Relaxed structures: P41212 SiO2(100) on Fm-3m GeTe(110)

3 cells of SiO2(100) on 4 of GeTe(110), with [011] along [1-10]; the film is strained by +0.1% and −2.0% in the plane and +0.0% along its normal. The learned potential PET-MAD placed the film on the substrate, for up to three pairs of terminations. DFT then relaxed up to 6 Å on each side of the interface, with the rest of the substrate held and the rest of the film rigid, and the same atoms of each slab alone.

The interface (44 Ge, 96 O, 48 Si and 44 Te atoms), relaxed in r2SCAN+rVV10:
232
Lattice="8.4071 0 0 0 11.8895 0 0 0 56" pbc="T T F"
Te 0.003 2.885 7.1
Te 4.206 2.885 7.1
Te 0.003 8.83 7.1
Te 4.206 8.83 7.1
Ge 0.003 0.172 7.393
Ge 4.207 0.172 7.393
Ge 0.003 6.117 7.393
Ge 4.207 6.117 7.393
Ge 2.106 3.04 8.987
Ge 6.309 3.04 8.987
Ge 2.106 8.985 8.987
Ge 6.309 8.985 8.987
Te 2.105 5.878 9.229
Te 6.308 5.878 9.229
Te 2.105 11.822 9.229
Te 6.308 11.822 9.229
Te 0 2.919 11.43
Te 4.203 2.919 11.43
Te 0 8.864 11.43
Te 4.203 8.864 11.43
Ge 0.002 0.193 11.513
Ge 4.206 0.193 11.513
Ge 0.002 6.138 11.513
Ge 4.206 6.138 11.513
Te 2.102 0 13.466
Te 6.305 0 13.466
Ge 2.102 2.972 13.466
Ge 6.305 2.972 13.466
Te 2.102 5.945 13.466
Te 6.305 5.945 13.466
Ge 2.102 8.917 13.466
Ge 6.305 8.917 13.466
Ge 0 0 15.568
Ge 4.204 0 15.568
Te 0 2.972 15.568
Te 4.204 2.972 15.568
Ge 0 5.945 15.568
Ge 4.204 5.945 15.568
Te 0 8.917 15.568
Te 4.204 8.917 15.568
Te 2.102 0 17.669
Te 6.305 0 17.669
Ge 2.102 2.972 17.669
Ge 6.305 2.972 17.669
Te 2.102 5.945 17.669
Te 6.305 5.945 17.669
Ge 2.102 8.917 17.669
Ge 6.305 8.917 17.669
Ge 0 0 19.771
Ge 4.204 0 19.771
Te 0 2.972 19.771
Te 4.204 2.972 19.771
Ge 0 5.945 19.771
Ge 4.204 5.945 19.771
Te 0 8.917 19.771
Te 4.204 8.917 19.771
Te 2.102 0 21.873
Te 6.305 0 21.873
Ge 2.102 2.972 21.873
Ge 6.305 2.972 21.873
Te 2.102 5.945 21.873
Te 6.305 5.945 21.873
Ge 2.102 8.917 21.873
Ge 6.305 8.917 21.873
Te 8.317 2.944 23.848
Ge 4.253 6.102 23.799
Te 0.049 8.921 23.915
Ge 8.209 0.154 24.008
Te 4.151 2.993 23.966
Te 4.282 8.937 24.012
Ge 4.081 0.145 24.089
Ge 8.368 6.122 24.1
Ge 2.226 3.185 25.931
Te 2.105 6.015 25.942
Te 2.114 0.014 26.186
Te 6.295 0.068 26.159
Te 6.343 6.041 26.182
Ge 6.197 9.088 26.231
Ge 2.433 9.028 26.255
Ge 6.184 3.202 26.375
Te 4 3.152 27.931
Ge 0.177 6.032 27.877
Ge 3.919 11.832 28.217
Te 0.271 8.722 28.301
Te 4.33 9.136 28.25
Ge 8.123 0.258 28.513
Te 7.667 3.016 28.792
Ge 2.979 5.55 29.416
O 4.409 6.352 30.244
O 7.526 11.664 30.179
Si 2.957 0.017 30.52
O 2.558 4.254 30.631
O 6.958 7.216 30.594
Si 8.33 8.04 30.741
O 1.631 10.98 30.718
O 2.495 1.547 30.852
Si 6.251 3.349 30.877
O 4.765 2.751 31.026
Si 5.691 6.392 31.2
Si 3.171 2.948 31.322
Si 0.095 10.968 31.263
O 6.27 4.886 31.353
O 1.116 7.234 31.521
O 8.071 9.424 31.519
O 4.105 11.375 31.545
O 7.228 2.577 31.897
O 5.361 7.046 32.642
O 0.033 11.648 32.715
O 2.861 3.119 32.909
Si 1.759 7.159 33.035
Si 4.625 11.151 33.067
O 3.009 8.169 33.215
O 5.883 0.257 33.309
O 0.356 4.165 33.331
O 5.124 9.624 33.321
Si 7.55 3.122 33.388
O 2.385 5.703 33.367
Si 4.595 8.111 33.588
Si 1.933 4.189 33.697
Si 7.418 0.335 33.813
O 0.567 7.545 34.049
O 6.21 3.721 34.06
O 3.403 11.522 34.061
O 7.957 1.805 34.203
O 4.87 7.659 35.127
O 7.51 11.47 35.213
O 2.088 3.791 35.252
Si 5.677 3.663 35.586
Si 0.073 7.626 35.586
Si 2.875 11.589 35.586
O 4.441 2.652 35.793
O 7.243 6.616 35.793
O 1.638 10.579 35.793
O 2.327 1.177 35.933
O 5.129 5.14 35.933
O 7.932 9.103 35.933
Si 2.864 2.681 36.137
Si 5.667 6.644 36.137
Si 0.062 10.607 36.137
O 6.911 3.232 36.531
O 1.306 7.195 36.531
O 4.108 11.158 36.531
O 2.626 3.125 37.667
O 5.428 7.088 37.667
O 8.23 11.052 37.667
Si 7.404 3.16 38.063
Si 1.8 7.123 38.063
Si 4.602 11.086 38.063
O 5.837 0.21 38.27
O 0.232 4.173 38.27
O 3.035 8.137 38.27
O 7.953 1.684 38.411
O 2.348 5.647 38.411
O 5.151 9.61 38.411
Si 7.413 0.18 38.614
Si 1.809 4.143 38.614
Si 4.611 8.106 38.614
O 6.17 3.591 39.007
O 0.565 7.554 39.007
O 3.367 11.517 39.007
O 2.046 3.697 40.143
O 4.849 7.66 40.143
O 7.651 11.624 40.143
Si 5.677 3.663 40.54
Si 0.073 7.626 40.54
Si 2.875 11.589 40.54
O 4.441 2.652 40.746
O 7.243 6.616 40.746
O 1.638 10.579 40.746
O 2.327 1.177 40.887
O 5.129 5.14 40.887
O 7.932 9.103 40.887
Si 2.864 2.681 41.09
Si 5.667 6.644 41.09
Si 0.062 10.607 41.09
O 6.911 3.232 41.485
O 1.306 7.195 41.485
O 4.108 11.158 41.485
O 2.626 3.125 42.62
O 5.428 7.088 42.62
O 8.23 11.052 42.62
Si 7.404 3.16 43.016
Si 1.8 7.123 43.016
Si 4.602 11.086 43.016
O 5.837 0.21 43.223
O 0.232 4.173 43.223
O 3.035 8.137 43.223
O 7.953 1.684 43.365
O 2.348 5.647 43.365
O 5.151 9.61 43.365
Si 7.413 0.18 43.567
Si 1.809 4.143 43.567
Si 4.611 8.106 43.567
O 6.17 3.591 43.96
O 0.565 7.554 43.96
O 3.367 11.517 43.96
O 2.054 3.694 45.107
O 4.857 7.657 45.107
O 7.659 11.62 45.107
Si 5.707 3.638 45.505
Si 0.102 7.601 45.505
Si 2.905 11.564 45.505
O 4.462 2.62 45.704
O 7.264 6.583 45.704
O 1.659 10.546 45.704
O 2.321 1.153 45.839
O 5.123 5.117 45.839
O 7.926 9.08 45.839
Si 2.89 2.639 46.014
Si 5.692 6.602 46.014
Si 0.087 10.565 46.014
O 6.976 3.204 46.392
O 1.371 7.168 46.392
O 4.173 11.131 46.392
O 2.592 3.201 47.533
O 5.394 7.164 47.533
O 8.197 11.127 47.533
Si 7.302 0.453 47.974
Si 7.183 3.34 48.041
Si 1.697 4.416 47.974
Si 1.578 7.303 48.041
Si 4.499 8.379 47.974
Si 4.381 11.267 48.041
O 5.767 0.32 48.159
O 0.162 4.284 48.159
O 2.964 8.247 48.159
O 7.946 1.828 48.331
O 2.342 5.791 48.331
O 5.144 9.755 48.331
O 5.967 3.763 48.851
O 0.362 7.726 48.851
O 3.164 11.689 48.851

The strained slab of P41212 SiO2(100) alone (96 O and 48 Si atoms), relaxed in r2SCAN+rVV10:
144
Lattice="8.4071 0 0 0 11.8895 0 0 0 32" pbc="T T F"
O 7.469 11.858 6.845
O 1.857 3.933 6.851
O 4.669 7.898 6.853
O 4.34 2.679 7.283
O 7.147 6.634 7.293
O 1.541 10.6 7.286
O 2.26 1.258 7.393
O 5.057 5.225 7.386
O 7.865 9.182 7.394
Si 2.667 2.873 7.584
Si 5.443 3.737 7.563
Si 5.473 6.836 7.587
Si 8.249 7.695 7.568
Si 8.274 10.798 7.583
Si 2.644 11.659 7.566
O 6.87 3.289 8.037
O 1.271 7.245 8.037
O 4.071 11.209 8.038
O 2.709 3.04 9.242
O 5.508 6.998 9.245
O 8.315 10.968 9.241
Si 7.486 3.158 9.555
Si 1.883 7.119 9.557
Si 4.686 11.081 9.557
O 5.893 0.222 9.759
O 0.287 4.187 9.759
O 3.09 8.149 9.76
O 8.026 1.677 9.853
O 2.424 5.639 9.857
O 5.227 9.601 9.857
Si 7.482 0.168 10.084
Si 1.876 4.13 10.085
Si 4.679 8.092 10.086
O 6.212 3.579 10.468
O 0.607 7.542 10.467
O 3.41 11.505 10.467
O 2.075 3.742 11.645
O 4.878 7.705 11.645
O 7.682 11.669 11.643
Si 5.708 3.674 12.005
Si 0.104 7.638 12.005
Si 2.906 11.601 12.005
O 4.472 2.664 12.211
O 7.274 6.627 12.211
O 1.669 10.59 12.211
O 2.358 1.188 12.352
O 5.16 5.151 12.352
O 7.963 9.114 12.352
Si 2.895 2.692 12.555
Si 5.698 6.655 12.555
Si 0.093 10.619 12.555
O 6.942 3.243 12.95
O 1.337 7.206 12.95
O 4.139 11.169 12.95
O 2.657 3.136 14.085
O 5.459 7.1 14.085
O 8.261 11.063 14.085
Si 7.435 3.171 14.482
Si 1.831 7.135 14.482
Si 4.633 11.098 14.482
O 5.868 0.222 14.688
O 0.263 4.185 14.688
O 3.066 8.148 14.688
O 7.984 1.695 14.83
O 2.379 5.658 14.83
O 5.182 9.621 14.83
Si 7.444 0.191 15.032
Si 1.84 4.154 15.032
Si 4.642 8.118 15.032
O 6.201 3.602 15.426
O 0.596 7.565 15.426
O 3.398 11.528 15.426
O 2.077 3.708 16.562
O 4.88 7.672 16.562
O 7.682 11.635 16.562
Si 5.708 3.674 16.958
Si 0.104 7.638 16.958
Si 2.906 11.601 16.958
O 4.472 2.664 17.165
O 7.274 6.627 17.165
O 1.669 10.59 17.165
O 2.358 1.188 17.305
O 5.16 5.151 17.305
O 7.963 9.114 17.305
Si 2.895 2.692 17.509
Si 5.698 6.655 17.509
Si 0.093 10.619 17.509
O 6.942 3.243 17.903
O 1.337 7.206 17.903
O 4.139 11.169 17.903
O 2.657 3.136 19.038
O 5.459 7.1 19.038
O 8.261 11.063 19.038
Si 7.435 3.171 19.435
Si 1.831 7.135 19.435
Si 4.633 11.098 19.435
O 5.868 0.222 19.641
O 0.263 4.185 19.641
O 3.066 8.148 19.641
O 7.984 1.695 19.783
O 2.379 5.658 19.783
O 5.182 9.621 19.783
Si 7.444 0.191 19.985
Si 1.84 4.154 19.985
Si 4.642 8.118 19.985
O 6.201 3.602 20.379
O 0.596 7.565 20.379
O 3.398 11.528 20.379
O 2.086 3.705 21.525
O 4.888 7.668 21.525
O 7.69 11.632 21.525
Si 5.738 3.649 21.924
Si 0.133 7.612 21.924
Si 2.936 11.575 21.924
O 4.493 2.631 22.123
O 7.295 6.594 22.123
O 1.69 10.557 22.123
O 2.352 1.165 22.257
O 5.154 5.128 22.257
O 7.957 9.091 22.257
Si 2.921 2.65 22.433
Si 5.723 6.613 22.433
Si 0.118 10.576 22.433
O 7.006 3.216 22.811
O 1.402 7.179 22.811
O 4.204 11.142 22.811
O 2.623 3.212 23.952
O 5.426 7.176 23.952
O 8.228 11.139 23.952
Si 7.332 0.464 24.392
Si 1.728 4.427 24.392
Si 4.53 8.39 24.392
Si 7.214 3.352 24.46
Si 1.609 7.315 24.46
Si 4.412 11.278 24.46
O 5.798 0.332 24.578
O 0.193 4.295 24.578
O 2.995 8.258 24.578
O 7.977 1.839 24.75
O 2.373 5.803 24.75
O 5.175 9.766 24.75
O 5.998 3.774 25.27
O 0.393 7.737 25.27
O 3.195 11.7 25.27

The interface (44 Ge, 96 O, 48 Si and 44 Te atoms), relaxed in r2SCAN+rVV10:
232
Lattice="8.4071 0 0 0 11.8895 0 0 0 57.6" pbc="T T F"
Te 0.003 2.885 7.282
Te 4.206 2.885 7.282
Te 0.003 8.83 7.282
Te 4.206 8.83 7.282
Ge 0.003 0.172 7.575
Ge 4.207 0.172 7.575
Ge 0.003 6.117 7.575
Ge 4.207 6.117 7.575
Ge 2.106 3.04 9.169
Ge 6.309 3.04 9.169
Ge 2.106 8.985 9.169
Ge 6.309 8.985 9.169
Te 2.105 5.878 9.411
Te 6.308 5.878 9.411
Te 2.105 11.822 9.411
Te 6.308 11.822 9.411
Te 0 2.919 11.612
Te 4.203 2.919 11.612
Te 0 8.864 11.612
Te 4.203 8.864 11.612
Ge 0.002 0.193 11.695
Ge 4.206 0.193 11.695
Ge 0.002 6.138 11.695
Ge 4.206 6.138 11.695
Te 2.102 0 13.648
Te 6.305 0 13.648
Ge 2.102 2.972 13.648
Ge 6.305 2.972 13.648
Te 2.102 5.945 13.648
Te 6.305 5.945 13.648
Ge 2.102 8.917 13.648
Ge 6.305 8.917 13.648
Ge 0 0 15.749
Ge 4.204 0 15.749
Te 0 2.972 15.749
Te 4.204 2.972 15.749
Ge 0 5.945 15.749
Ge 4.204 5.945 15.749
Te 0 8.917 15.749
Te 4.204 8.917 15.749
Te 2.102 0 17.851
Te 6.305 0 17.851
Ge 2.102 2.972 17.851
Ge 6.305 2.972 17.851
Te 2.102 5.945 17.851
Te 6.305 5.945 17.851
Ge 2.102 8.917 17.851
Ge 6.305 8.917 17.851
Ge 0 0 19.953
Ge 4.204 0 19.953
Te 0 2.972 19.953
Te 4.204 2.972 19.953
Ge 0 5.945 19.953
Ge 4.204 5.945 19.953
Te 0 8.917 19.953
Te 4.204 8.917 19.953
Te 2.102 0 22.055
Te 6.305 0 22.055
Ge 2.102 2.972 22.055
Ge 6.305 2.972 22.055
Te 2.102 5.945 22.055
Te 6.305 5.945 22.055
Ge 2.102 8.917 22.055
Ge 6.305 8.917 22.055
Te 0.025 2.97 24.049
Te 4.188 3.007 24.108
Ge 0.123 5.763 24.134
Te 4.205 8.932 24.052
Ge 4.186 11.708 24.074
Te 8.395 8.92 24.181
Ge 8.267 11.777 24.198
Ge 4.261 5.805 24.305
Te 6.357 5.982 26.206
Te 6.35 0.017 26.251
Te 1.999 5.883 26.284
Ge 1.83 8.695 26.252
Te 2.182 11.839 26.294
Ge 6.411 2.956 26.445
Ge 2.112 2.828 26.478
Ge 6.156 8.854 26.771
Ge 0.039 11.591 28.113
Te 4.284 2.95 28.233
Ge 4.521 5.796 28.204
Te 8.404 8.842 28.282
Te 8.406 2.958 28.442
Ge 3.83 0.094 28.594
Te 4.114 8.864 28.998
Ge 0.808 5.423 29.163
O 5.763 5.665 29.554
O 2.398 0.432 29.708
O 7.776 11.182 30.627
O 2.032 2.782 31.012
Si 2.344 1.213 31.113
Si 2.269 4.389 31.084
O 3.894 4.57 31.133
Si 5.237 5.452 31.054
O 6.66 8.748 31.238
Si 5.073 8.433 31.31
Si 7.78 9.811 31.602
O 4.87 6.895 31.717
O 0.768 9.015 31.835
O 3.757 0.982 31.886
O 6.443 4.769 31.89
Si 8.025 0.214 32.008
O 1.166 0.583 32.03
O 7.137 1.452 32.474
O 4.49 9.297 32.532
O 1.761 4.848 32.587
O 7.593 10.811 32.92
Si 6.868 4.935 33.434
Si 1.275 8.785 33.376
Si 4.041 1.016 33.471
O 1.918 7.309 33.547
O 8.041 6.023 33.602
Si 1.244 5.838 33.748
O 2.329 9.945 33.767
Si 6.711 2.082 33.914
O 5.103 2.167 33.859
Si 3.941 9.965 33.89
O 7.41 3.524 34.01
O 4.554 11.455 33.966
O 2.668 1.341 34.236
O 5.534 5.322 34.249
O 8.381 8.902 34.307
O 7.096 1.277 35.25
O 1.519 5.291 35.253
O 4.294 9.233 35.276
Si 2.227 1.306 35.77
Si 5.03 5.269 35.77
Si 7.832 9.233 35.77
O 0.991 0.296 35.977
O 3.793 4.259 35.977
O 6.595 8.222 35.977
O 1.679 2.783 36.117
O 4.482 6.746 36.117
O 7.284 10.709 36.117
Si 7.821 0.324 36.321
Si 2.216 4.287 36.321
Si 5.019 8.251 36.321
O 3.461 0.875 36.715
O 6.263 4.838 36.715
O 0.658 8.801 36.715
O 7.582 0.768 37.851
O 1.978 4.732 37.851
O 4.78 8.695 37.851
Si 3.954 0.803 38.247
Si 6.757 4.766 38.247
Si 1.152 8.729 38.247
O 5.189 1.817 38.453
O 7.992 5.78 38.453
O 2.387 9.743 38.453
O 7.305 3.29 38.595
O 1.701 7.253 38.595
O 4.503 11.216 38.595
Si 6.766 1.786 38.798
Si 1.161 5.75 38.798
Si 3.963 9.713 38.798
O 2.72 1.234 39.191
O 5.522 5.197 39.191
O 8.324 9.16 39.191
O 7.003 1.34 40.327
O 1.399 5.304 40.327
O 4.201 9.267 40.327
Si 2.227 1.306 40.724
Si 5.03 5.269 40.724
Si 7.832 9.233 40.724
O 0.991 0.296 40.93
O 3.793 4.259 40.93
O 6.595 8.222 40.93
O 1.679 2.783 41.071
O 4.482 6.746 41.071
O 7.284 10.709 41.071
Si 7.821 0.324 41.274
Si 2.216 4.287 41.274
Si 5.019 8.251 41.274
O 3.461 0.875 41.669
O 6.263 4.838 41.669
O 0.658 8.801 41.669
O 7.582 0.768 42.804
O 1.978 4.732 42.804
O 4.78 8.695 42.804
Si 3.954 0.803 43.2
Si 6.757 4.766 43.2
Si 1.152 8.729 43.2
O 5.189 1.817 43.407
O 7.992 5.78 43.407
O 2.387 9.743 43.407
O 7.305 3.29 43.548
O 1.701 7.253 43.548
O 4.503 11.216 43.548
Si 6.766 1.786 43.751
Si 1.161 5.75 43.751
Si 3.963 9.713 43.751
O 2.72 1.234 44.144
O 5.522 5.197 44.144
O 8.324 9.16 44.144
O 6.951 1.344 45.297
O 1.347 5.308 45.297
O 4.149 9.271 45.297
Si 2.092 1.302 45.614
Si 4.895 5.265 45.614
Si 7.697 9.229 45.614
O 0.916 0.224 45.749
O 3.718 4.187 45.749
O 6.52 8.15 45.749
O 1.539 2.772 45.941
O 4.341 6.735 45.941
O 7.144 10.698 45.941
Si 7.768 0.284 46.212
Si 2.164 4.247 46.212
Si 4.966 8.21 46.212
O 3.254 0.916 46.698
O 6.056 4.879 46.698
O 0.452 8.842 46.698
Si 4.418 0.654 47.709
Si 7.22 4.617 47.709
Si 1.616 8.581 47.709
O 7.65 0.662 47.753
O 2.045 4.625 47.753
O 4.848 8.588 47.753
O 5.348 1.847 48.07
O 8.15 5.81 48.07
O 2.546 9.773 48.07
O 7.507 3.192 48.221
O 1.903 7.155 48.221
O 4.705 11.118 48.221
Si 6.92 1.709 48.805
Si 1.315 5.672 48.805
Si 4.117 9.635 48.805
O 6.942 1.502 50.302
O 1.338 5.465 50.302
O 4.14 9.428 50.302

The strained slab of P41212 SiO2(100) alone (96 O and 48 Si atoms), relaxed in r2SCAN+rVV10:
144
Lattice="8.4071 0 0 0 11.8895 0 0 0 34.56" pbc="T T F"
O 5.817 5.736 6.885
O 2.66 0.162 7.527
O 1.728 2.868 8.089
O 7.819 11.099 8.064
Si 5.29 5.29 8.234
Si 2.056 1.259 8.379
O 3.918 4.398 8.431
O 6.659 8.694 8.576
Si 7.84 9.75 9
Si 2.747 3.605 9.097
O 4.791 6.69 9.173
Si 5.372 8.11 9.25
O 0.719 8.822 9.304
Si 7.899 0.149 9.446
O 6.296 4.595 9.35
O 0.911 0.871 9.506
O 3.356 1.97 9.531
O 6.805 1.202 9.989
O 2.062 4.438 10.322
O 4.746 9.078 10.292
O 7.629 10.684 10.36
Si 6.832 4.778 10.83
Si 1.249 8.584 10.832
Si 3.876 1.178 10.899
O 8.136 5.742 10.87
O 1.904 7.097 10.934
O 4.315 11.499 10.985
Si 1.309 5.601 11.201
O 2.364 9.712 11.168
Si 6.607 1.957 11.413
O 7.362 3.365 11.422
Si 3.929 9.962 11.385
O 5.001 2.142 11.512
O 2.543 1.26 11.75
O 5.621 5.311 11.785
O 0.007 8.794 11.84
O 7.048 1.216 12.764
O 1.48 5.264 12.783
O 4.342 9.384 12.846
Si 2.229 1.305 13.289
Si 5.031 5.268 13.289
Si 7.834 9.231 13.289
O 0.992 0.294 13.496
O 3.795 4.257 13.496
O 6.597 8.22 13.496
O 1.681 2.781 13.636
O 4.483 6.745 13.636
O 7.286 10.708 13.636
Si 7.823 0.323 13.84
Si 2.218 4.286 13.84
Si 5.02 8.249 13.84
O 3.462 0.873 14.234
O 6.265 4.836 14.234
O 0.66 8.8 14.234
O 7.584 0.767 15.37
O 1.979 4.73 15.37
O 4.782 8.693 15.37
Si 3.956 0.802 15.766
Si 6.758 4.765 15.766
Si 1.153 8.728 15.766
O 5.191 1.815 15.972
O 7.993 5.778 15.972
O 2.389 9.741 15.972
O 7.307 3.289 16.114
O 1.702 7.252 16.114
O 4.505 11.215 16.114
Si 6.767 1.785 16.317
Si 1.162 5.748 16.317
Si 3.965 9.711 16.317
O 2.721 1.232 16.71
O 5.524 5.196 16.71
O 8.326 9.159 16.71
O 7.005 1.339 17.846
O 1.4 5.302 17.846
O 4.203 9.265 17.846
Si 2.229 1.305 18.242
Si 5.031 5.268 18.242
Si 7.834 9.231 18.242
O 0.992 0.294 18.449
O 3.795 4.257 18.449
O 6.597 8.22 18.449
O 1.681 2.781 18.59
O 4.483 6.745 18.59
O 7.286 10.708 18.59
Si 7.823 0.323 18.793
Si 2.218 4.286 18.793
Si 5.02 8.249 18.793
O 3.462 0.873 19.188
O 6.265 4.836 19.188
O 0.66 8.8 19.188
O 7.584 0.767 20.323
O 1.979 4.73 20.323
O 4.782 8.693 20.323
Si 3.956 0.802 20.719
Si 6.758 4.765 20.719
Si 1.153 8.728 20.719
O 5.191 1.815 20.926
O 7.993 5.778 20.926
O 2.389 9.741 20.926
O 7.307 3.289 21.067
O 1.702 7.252 21.067
O 4.505 11.215 21.067
Si 6.767 1.785 21.27
Si 1.162 5.748 21.27
Si 3.965 9.711 21.27
O 2.721 1.232 21.663
O 5.524 5.196 21.663
O 8.326 9.159 21.663
O 6.953 1.343 22.816
O 1.348 5.306 22.816
O 4.151 9.269 22.816
Si 2.094 1.301 23.133
Si 4.896 5.264 23.133
Si 7.699 9.227 23.133
O 0.917 0.223 23.268
O 3.72 4.186 23.268
O 6.522 8.149 23.268
O 1.541 2.771 23.46
O 4.343 6.734 23.46
O 7.145 10.697 23.46
Si 7.77 0.282 23.731
Si 2.165 4.245 23.731
Si 4.968 8.209 23.731
O 3.256 0.914 24.217
O 6.058 4.878 24.217
O 0.453 8.841 24.217
Si 4.42 0.653 25.228
Si 7.222 4.616 25.228
Si 1.617 8.579 25.228
O 7.652 0.66 25.272
O 2.047 4.624 25.272
O 4.849 8.587 25.272
O 5.35 1.846 25.589
O 8.152 5.809 25.589
O 2.547 9.772 25.589
O 7.509 3.19 25.74
O 1.904 7.153 25.74
O 4.707 11.116 25.74
Si 6.921 1.707 26.324
Si 1.316 5.67 26.324
Si 4.119 9.633 26.324
O 6.944 1.5 27.821
O 1.339 5.464 27.821
O 4.142 9.427 27.821
